Relaxed structures from a DFT study of C on Ge's site at the 30° Shockley partial in Ge (Fd-3m)

They can include metastable forms and reference structures, such as a clean host or a free molecule. Learned potentials proposed many of the starting structures, and made any amorphous part.

The defect in the perfect supercell (CGe575, charge -2), relaxed in r2SCAN:
576
Lattice="20.8635 -19.6703 0 20.8635 19.6703 0 0 0 16.0607" pbc="T T T"
Ge 20.86 -19.669 0
Ge 20.865 -17.212 -0.001
Ge 23.183 -16.388 0
Ge 16.228 -13.941 -0.002
Ge 18.545 -13.116 0
Ge 25.507 -13.106 -0.001
Ge 11.591 -10.659 0
Ge 18.548 -10.657 -0.001
Ge 13.909 -9.836 0.001
Ge 20.866 -9.834 0
Ge 13.91 -7.378 0
Ge 20.872 -7.375 0
Ge 9.269 -6.558 0.002
Ge 16.229 -6.556 0.001
Ge 23.193 -6.555 -0.001
Ge 9.271 -4.099 0.001
Ge 16.228 -4.097 0
Ge 23.186 -4.097 -0.001
Ge 30.143 -4.103 0.005
Ge 4.633 -3.278 0.002
Ge 11.589 -3.277 0.002
Ge 18.545 -3.274 0.002
Ge 25.504 -3.278 0
Ge 4.636 -0.819 0
Ge 11.59 -0.819 0.001
Ge 18.544 -0.815 0.001
Ge 25.501 -0.82 0
Ge 39.406 -0.823 -0.001
Ge 6.953 0.003 0.001
Ge 13.907 0.003 0.002
Ge 20.862 0.004 0.002
Ge 27.82 -0.003 0
Ge 6.955 2.462 0
Ge 13.907 2.462 0.001
Ge 20.862 2.462 0.001
Ge 27.819 2.454 0
Ge 9.271 3.284 0.001
Ge 16.223 3.288 0.004
Ge 23.18 3.28 0.002
Ge 30.139 3.267 -0.001
Ge 37.088 3.269 -0.001
Ge 9.275 5.743 -0.001
Ge 16.222 5.747 0.002
Ge 23.18 5.738 0.001
Ge 30.138 5.728 0
Ge 11.59 6.56 0.001
Ge 18.54 6.563 0.001
Ge 25.498 6.557 0.002
Ge 32.454 6.553 0.001
Ge 25.497 9.015 0.001
Ge 20.856 9.838 0.001
Ge 27.816 9.832 0.002
Ge 20.853 12.296 0.001
Ge 27.814 12.291 0.001
Ge 23.172 13.114 0.004
Ge 23.179 15.572 0.001
Ge 18.543 16.393 0.001
Ge 33.607 -6.551 1.918
Ge 19.705 -16.392 2.008
Ge 19.708 -13.933 2.006
Ge 26.662 -13.931 2.007
Ge 15.068 -13.118 2.007
Ge 22.026 -13.11 2.007
Ge 15.07 -10.659 2.006
Ge 22.031 -10.652 2.005
Ge 28.984 -10.651 2.006
Ge 10.43 -9.837 2.009
Ge 17.388 -9.836 2.008
Ge 24.351 -9.831 2.005
Ge 31.299 -9.827 2.004
Ge 10.429 -7.379 2.009
Ge 17.391 -7.377 2.007
Ge 24.375 -7.373 1.995
Ge 31.299 -7.368 2.008
Ge 12.748 -6.557 2.01
Ge 19.709 -6.554 2.008
Ge 26.706 -6.556 1.985
Ge 5.793 -4.1 2.008
Ge 12.749 -4.098 2.008
Ge 19.706 -4.094 2.008
Ge 26.666 -4.1 2.005
Ge 33.608 -4.104 2.008
Ge 8.111 -3.278 2.009
Ge 15.067 -3.276 2.009
Ge 22.024 -3.276 2.008
Ge 28.98 -3.279 2.009
Ge 35.926 -3.284 2.003
Ge 1.156 -0.821 2.007
Ge 8.113 -0.819 2.007
Ge 15.067 -0.817 2.008
Ge 22.023 -0.817 2.008
Ge 28.982 -0.825 2.005
Ge 35.932 -0.827 2.006
Ge 3.474 0 2.008
Ge 10.43 0.004 2.009
Ge 17.383 0.007 2.01
Ge 24.341 0.001 2.009
Ge 31.311 -0.044 1.985
Ge 38.248 -0.002 2.009
Ge 31.305 2.426 1.994
Ge 3.477 2.459 2.007
Ge 10.431 2.463 2.007
Ge 17.383 2.466 2.009
Ge 24.34 2.459 2.009
Ge 38.251 2.456 2.007
Ge 5.795 3.281 2.009
Ge 12.748 3.285 2.009
Ge 19.701 3.284 2.01
Ge 26.659 3.277 2.009
Ge 33.614 3.268 2.005
Ge 12.748 5.745 2.007
Ge 19.7 5.742 2.008
Ge 26.658 5.735 2.009
Ge 33.614 5.728 2.006
Ge 8.115 6.561 2.009
Ge 15.05 6.603 1.989
Ge 22.018 6.56 2.01
Ge 28.977 6.551 2.009
Ge 22.017 9.017 2.008
Ge 28.976 9.01 2.009
Ge 15.041 9.079 1.971
Ge 17.371 9.846 2.001
Ge 24.335 9.836 2.01
Ge 17.319 12.299 1.971
Ge 24.333 12.294 2.009
Ge 19.656 13.116 1.989
Ge 26.652 13.112 2.011
Ge 19.698 15.572 2.006
Ge 22.016 16.391 2.009
Ge 20.864 -17.212 4.015
Ge 23.181 -16.39 4.016
Ge 16.23 -13.935 4.014
Ge 23.184 -13.932 4.015
Ge 18.548 -13.113 4.015
Ge 25.501 -13.111 4.016
Ge 11.592 -10.66 4.015
Ge 18.55 -10.654 4.014
Ge 25.505 -10.653 4.015
Ge 13.91 -9.837 4.016
Ge 20.869 -9.832 4.014
Ge 27.823 -9.833 4.015
Ge 13.912 -7.378 4.015
Ge 20.879 -7.374 4.01
Ge 27.826 -7.375 4.015
Ge 9.267 -6.558 4.018
Ge 16.231 -6.556 4.017
Ge 23.202 -6.555 4.007
Ge 30.14 -6.555 4.019
Ge 9.271 -4.099 4.016
Ge 16.228 -4.097 4.016
Ge 23.186 -4.097 4.014
Ge 30.137 -4.098 4.017
Ge 37.086 -4.098 4.013
Ge 4.631 -3.28 4.016
Ge 11.589 -3.277 4.017
Ge 18.545 -3.272 4.018
Ge 25.504 -3.28 4.014
Ge 32.455 -3.282 4.018
Ge 4.634 -0.821 4.015
Ge 11.589 -0.818 4.015
Ge 18.543 -0.812 4.018
Ge 25.504 -0.822 4.014
Ge 32.457 -0.827 4.015
Ge 39.408 -0.82 4.015
Ge -0.002 0.001 4.016
Ge 6.951 0.001 4.016
Ge 13.907 0.005 4.017
Ge 20.862 0.004 4.018
Ge 27.822 -0.002 4.014
Ge 34.773 -0.004 4.015
Ge 6.954 2.459 4.015
Ge 13.906 2.465 4.015
Ge 20.861 2.463 4.017
Ge 27.82 2.455 4.014
Ge 34.774 2.454 4.014
Ge 9.271 3.281 4.017
Ge 16.217 3.302 4.011
Ge 23.179 3.281 4.018
Ge 30.143 3.259 4.007
Ge 37.091 3.277 4.015
Ge 9.272 5.739 4.016
Ge 23.178 5.739 4.018
Ge 30.141 5.721 4.01
Ge 16.212 5.768 4.002
Ge 11.588 6.563 4.016
Ge 18.536 6.567 4.014
Ge 25.497 6.557 4.018
Ge 32.455 6.551 4.015
Ge 11.589 9.02 4.013
Ge 18.533 9.024 4.011
Ge 25.495 9.015 4.017
Ge 13.902 9.849 4.01
Ge 20.851 9.84 4.014
Ge 27.815 9.831 4.018
Ge 13.899 12.301 3.97
Ge 20.83 12.297 4.002
Ge 27.811 12.29 4.019
Ge 16.212 13.116 4.01
Ge 23.157 13.114 4.011
Ge 23.176 15.572 4.015
Ge 18.54 16.393 4.016
Ge 19.704 -16.391 6.024
Ge 19.706 -13.933 6.023
Ge 26.66 -13.932 6.023
Ge 15.07 -13.114 6.024
Ge 22.024 -13.112 6.024
Ge 15.072 -10.656 6.022
Ge 22.027 -10.653 6.022
Ge 28.979 -10.654 6.023
Ge 17.39 -9.834 6.024
Ge 24.345 -9.833 6.024
Ge 10.431 -7.379 6.023
Ge 17.397 -7.376 6.022
Ge 24.348 -7.375 6.023
Ge 31.298 -7.375 6.024
Ge 12.75 -6.557 6.024
Ge 19.719 -6.554 6.024
Ge 26.664 -6.555 6.025
Ge 33.613 -6.556 6.025
Ge 5.791 -4.1 6.023
Ge 12.75 -4.098 6.023
Ge 19.708 -4.095 6.023
Ge 26.661 -4.098 6.023
Ge 33.614 -4.101 6.023
Ge 8.11 -3.279 6.024
Ge 15.068 -3.275 6.024
Ge 22.026 -3.277 6.024
Ge 28.977 -3.278 6.024
Ge 35.93 -3.279 6.024
Ge 1.157 -0.82 6.023
Ge 8.111 -0.82 6.023
Ge 15.067 -0.815 6.023
Ge 22.025 -0.819 6.023
Ge 28.979 -0.821 6.023
Ge 35.932 -0.822 6.023
Ge 3.474 0 6.024
Ge 10.429 0.002 6.024
Ge 17.38 0.018 6.025
Ge 24.344 -0.001 6.024
Ge 31.297 -0.005 6.024
Ge 38.248 0 6.024
Ge 3.477 2.459 6.023
Ge 10.43 2.461 6.023
Ge 17.376 2.483 6.024
Ge 24.342 2.458 6.023
Ge 31.298 2.452 6.023
Ge 38.251 2.458 6.023
Ge 5.794 3.28 6.024
Ge 12.747 3.285 6.024
Ge 19.699 3.288 6.025
Ge 26.661 3.276 6.024
Ge 33.615 3.275 6.024
Ge 12.747 5.744 6.024
Ge 19.695 5.747 6.024
Ge 26.659 5.734 6.023
Ge 33.616 5.733 6.022
Ge 28.981 6.542 6.024
Ge 8.113 6.559 6.024
Ge 15.06 6.573 6.024
Ge 22.014 6.563 6.025
Ge 15.06 9.031 6.023
Ge 22.011 9.021 6.024
Ge 28.979 9.005 6.022
Ge 10.431 9.838 6.024
Ge 17.378 9.841 6.024
Ge 24.331 9.836 6.025
Ge 31.295 9.831 6.024
Ge 17.369 12.297 6.023
Ge 24.316 12.294 6.024
Ge 19.687 13.115 6.024
Ge 26.641 13.111 6.025
Ge 19.697 15.573 6.023
Ge 22.016 16.392 6.024
Ge 20.863 -17.212 8.031
Ge 23.18 -16.391 8.032
Ge 16.23 -13.935 8.03
Ge 23.183 -13.932 8.031
Ge 18.547 -13.112 8.032
Ge 25.5 -13.111 8.032
Ge 11.593 -10.66 8.03
Ge 18.55 -10.654 8.031
Ge 25.504 -10.653 8.031
Ge 13.91 -9.837 8.031
Ge 20.868 -9.832 8.033
Ge 27.822 -9.833 8.033
Ge 13.913 -7.378 8.03
Ge 20.878 -7.374 8.035
Ge 27.826 -7.375 8.032
Ge 9.268 -6.558 8.03
Ge 16.232 -6.556 8.03
Ge 23.2 -6.555 8.04
Ge 30.14 -6.555 8.03
Ge 9.272 -4.099 8.03
Ge 16.229 -4.097 8.03
Ge 23.186 -4.097 8.032
Ge 30.137 -4.098 8.03
Ge 37.085 -4.097 8.034
Ge 4.631 -3.28 8.032
Ge 11.589 -3.276 8.031
Ge 18.545 -3.273 8.03
Ge 25.503 -3.279 8.034
Ge 32.454 -3.282 8.03
Ge 4.633 -0.821 8.031
Ge 11.59 -0.817 8.031
Ge 18.544 -0.812 8.028
Ge 25.503 -0.821 8.032
Ge 32.457 -0.827 8.032
Ge 39.407 -0.82 8.031
Ge -0.003 0 8.032
Ge 6.951 0.001 8.032
Ge 13.907 0.006 8.032
Ge 20.863 0.004 8.031
Ge 27.821 -0.002 8.034
Ge 34.773 -0.004 8.033
Ge 6.953 2.459 8.031
Ge 13.907 2.465 8.032
Ge 20.862 2.463 8.03
Ge 27.82 2.455 8.032
Ge 34.775 2.454 8.031
Ge 9.271 3.281 8.032
Ge 16.218 3.304 8.039
Ge 23.18 3.28 8.031
Ge 30.143 3.26 8.04
Ge 37.091 3.277 8.032
Ge 9.272 5.739 8.031
Ge 23.178 5.739 8.029
Ge 30.141 5.722 8.035
Ge 16.211 5.77 8.046
Ge 11.588 6.563 8.033
Ge 18.535 6.568 8.036
Ge 25.498 6.556 8.031
Ge 32.456 6.551 8.032
Ge 11.588 9.021 8.034
Ge 18.531 9.025 8.036
Ge 25.496 9.015 8.03
Ge 13.902 9.848 8.04
Ge 20.85 9.841 8.036
Ge 27.816 9.83 8.03
Ge 20.827 12.298 8.046
Ge 27.812 12.289 8.028
Ge 16.212 13.116 8.039
Ge 23.155 13.113 8.039
Ge 23.175 15.571 8.032
Ge 18.539 16.393 8.033
Ge 13.898 12.301 8.079
Ge 19.704 -16.391 10.04
Ge 19.708 -13.933 10.039
Ge 26.661 -13.931 10.039
Ge 15.068 -13.118 10.04
Ge 22.026 -13.11 10.04
Ge 15.07 -10.658 10.038
Ge 22.03 -10.652 10.039
Ge 28.983 -10.651 10.04
Ge 10.431 -9.838 10.039
Ge 17.388 -9.835 10.04
Ge 24.35 -9.831 10.042
Ge 31.298 -9.827 10.046
Ge 10.431 -7.379 10.037
Ge 17.391 -7.376 10.038
Ge 24.374 -7.374 10.049
Ge 31.297 -7.368 10.039
Ge 12.749 -6.557 10.038
Ge 19.71 -6.554 10.04
Ge 5.793 -4.1 10.037
Ge 12.75 -4.098 10.038
Ge 19.706 -4.094 10.038
Ge 26.665 -4.1 10.04
Ge 33.607 -4.102 10.038
Ge 8.111 -3.278 10.039
Ge 15.068 -3.276 10.039
Ge 22.024 -3.276 10.04
Ge 28.979 -3.279 10.039
Ge 35.926 -3.284 10.046
Ge 1.154 -0.821 10.04
Ge 8.113 -0.818 10.039
Ge 15.068 -0.817 10.037
Ge 22.023 -0.817 10.038
Ge 28.982 -0.825 10.04
Ge 35.931 -0.827 10.039
Ge 3.473 0 10.04
Ge 10.43 0.004 10.04
Ge 17.384 0.007 10.038
Ge 24.341 0.001 10.039
Ge 38.247 -0.002 10.04
Ge 31.305 2.427 10.049
Ge 3.476 2.459 10.039
Ge 10.431 2.464 10.04
Ge 17.383 2.467 10.037
Ge 24.341 2.459 10.038
Ge 38.25 2.456 10.038
Ge 5.794 3.281 10.04
Ge 12.748 3.286 10.04
Ge 19.701 3.284 10.039
Ge 26.659 3.277 10.04
Ge 33.614 3.269 10.042
Ge 12.747 5.745 10.041
Ge 19.7 5.742 10.039
Ge 26.659 5.735 10.038
Ge 33.615 5.729 10.039
Ge 8.114 6.561 10.04
Ge 22.019 6.559 10.039
Ge 28.978 6.551 10.04
Ge 22.016 9.018 10.039
Ge 28.977 9.01 10.038
Ge 17.37 9.847 10.05
Ge 24.335 9.835 10.039
Ge 24.332 12.294 10.037
Ge 26.653 13.111 10.037
Ge 19.696 15.572 10.041
Ge 22.016 16.391 10.04
Ge 26.703 -6.555 10.062
Ge 33.604 -6.55 10.134
Ge 31.31 -0.042 10.062
Ge 15.049 6.605 10.063
Ge 15.039 9.081 10.079
Ge 17.314 12.3 10.079
Ge 19.653 13.116 10.063
Ge 20.859 -19.669 12.049
Ge 20.863 -17.212 12.047
Ge 23.181 -16.388 12.048
Ge 16.228 -13.94 12.046
Ge 23.187 -13.93 12.047
Ge 18.545 -13.116 12.047
Ge 25.506 -13.107 12.049
Ge 11.592 -10.659 12.045
Ge 18.549 -10.656 12.046
Ge 25.512 -10.649 12.048
Ge 13.909 -9.837 12.046
Ge 20.866 -9.834 12.047
Ge 13.91 -7.378 12.045
Ge 20.873 -7.375 12.046
Ge 9.269 -6.558 12.046
Ge 16.229 -6.556 12.046
Ge 23.194 -6.555 12.048
Ge 9.271 -4.099 12.046
Ge 16.228 -4.097 12.046
Ge 23.186 -4.097 12.046
Ge 30.142 -4.102 12.042
Ge 4.634 -3.278 12.047
Ge 11.589 -3.277 12.046
Ge 18.545 -3.274 12.046
Ge 25.504 -3.278 12.048
Ge 4.636 -0.819 12.046
Ge 11.59 -0.819 12.046
Ge 18.544 -0.814 12.045
Ge 25.502 -0.82 12.046
Ge 39.405 -0.823 12.047
Ge 6.953 0.003 12.047
Ge 13.907 0.003 12.046
Ge 20.862 0.003 12.046
Ge 27.82 -0.003 12.048
Ge 34.772 2.445 12.048
Ge 6.955 2.462 12.046
Ge 13.908 2.462 12.046
Ge 20.862 2.462 12.046
Ge 27.82 2.454 12.046
Ge 9.271 3.285 12.049
Ge 16.223 3.287 12.046
Ge 23.18 3.28 12.047
Ge 30.14 3.266 12.048
Ge 37.088 3.27 12.048
Ge 9.274 5.744 12.047
Ge 16.222 5.747 12.047
Ge 23.179 5.738 12.046
Ge 30.139 5.727 12.046
Ge 11.589 6.56 12.049
Ge 18.541 6.563 12.048
Ge 25.498 6.556 12.047
Ge 32.455 6.552 12.047
Ge 18.538 9.021 12.05
Ge 25.497 9.014 12.046
Ge 20.857 9.838 12.048
Ge 27.816 9.832 12.046
Ge 20.853 12.296 12.047
Ge 27.814 12.291 12.045
Ge 23.173 13.115 12.046
Ge 23.179 15.573 12.046
Ge 18.542 16.393 12.049
Ge 27.832 -9.826 12.052
Ge 27.888 -7.373 12.078
Ge 30.233 -6.55 12.093
Ge 37.091 -4.1 12.053
Ge 32.48 -3.372 12.092
Ge 32.475 -0.888 12.078
Ge 34.77 -0.017 12.051
Ge 11.593 9.017 12.053
Ge 13.87 9.92 12.109
Ge 16.135 13.123 12.109
Ge 13.742 12.412 12.33
Ge 19.693 -16.406 14.055
Ge 19.701 -13.943 14.053
Ge 26.681 -13.909 14.053
Ge 15.068 -13.117 14.054
Ge 22.021 -13.116 14.054
Ge 15.07 -10.658 14.053
Ge 22.026 -10.656 14.053
Ge 29.027 -10.596 14.053
Ge 10.431 -9.838 14.054
Ge 17.388 -9.835 14.054
Ge 24.345 -9.834 14.054
Ge 31.364 -9.753 14.056
Ge 10.43 -7.379 14.053
Ge 17.391 -7.376 14.053
Ge 24.357 -7.376 14.053
Ge 31.63 -7.259 14.051
Ge 12.749 -6.557 14.054
Ge 19.709 -6.554 14.054
Ge 26.679 -6.556 14.054
C 33.612 -6.555 14.056
Ge 33.615 -4.453 14.051
Ge 5.793 -4.099 14.054
Ge 12.749 -4.098 14.053
Ge 19.706 -4.095 14.053
Ge 26.667 -4.098 14.053
Ge 35.878 -3.37 14.055
Ge 8.111 -3.278 14.054
Ge 15.067 -3.276 14.054
Ge 22.024 -3.276 14.054
Ge 28.986 -3.284 14.055
Ge 35.894 -0.886 14.053
Ge 1.161 -0.816 14.053
Ge 8.112 -0.82 14.053
Ge 15.067 -0.817 14.054
Ge 22.023 -0.818 14.053
Ge 28.98 -0.827 14.053
Ge 3.479 0.007 14.055
Ge 10.43 0.002 14.055
Ge 17.384 0.007 14.055
Ge 24.341 0.001 14.054
Ge 31.301 -0.02 14.054
Ge 38.221 -0.039 14.055
Ge 31.301 2.442 14.053
Ge 38.236 2.43 14.052
Ge 3.485 2.469 14.053
Ge 10.431 2.46 14.054
Ge 17.382 2.467 14.054
Ge 24.34 2.459 14.053
Ge 5.805 3.296 14.055
Ge 12.748 3.281 14.055
Ge 19.701 3.283 14.055
Ge 26.659 3.277 14.054
Ge 33.614 3.271 14.054
Ge 12.749 5.739 14.054
Ge 19.701 5.741 14.054
Ge 26.658 5.735 14.054
Ge 33.615 5.731 14.053
Ge 8.141 6.599 14.055
Ge 15.064 6.562 14.056
Ge 22.019 6.559 14.055
Ge 28.978 6.55 14.054
Ge 15.058 9.018 14.055
Ge 22.018 9.017 14.054
Ge 28.977 9.01 14.053
Ge 17.375 9.844 14.056
Ge 24.336 9.836 14.055
Ge 17.381 12.303 14.055
Ge 24.333 12.294 14.054
Ge 19.699 13.117 14.056
Ge 26.653 13.112 14.055
Ge 19.704 15.574 14.053
Ge 22.021 16.395 14.055
Ge 13.745 12.411 15.777
Ge 27.892 -7.372 16.027
Ge 30.236 -6.55 16.016
Ge 32.482 -3.374 16.016
Ge 32.476 -0.89 16.027
Ge 13.872 9.918 16.005
Ge 16.138 13.122 16.005
Ge 23.188 -13.93 16.059
Ge 25.514 -10.648 16.057
Ge 27.834 -9.826 16.058
Ge 37.091 -4.101 16.056
Ge 34.77 -0.018 16.057
Ge 34.772 2.443 16.057
Ge 11.594 9.017 16.056
Ge 18.538 9.021 16.059
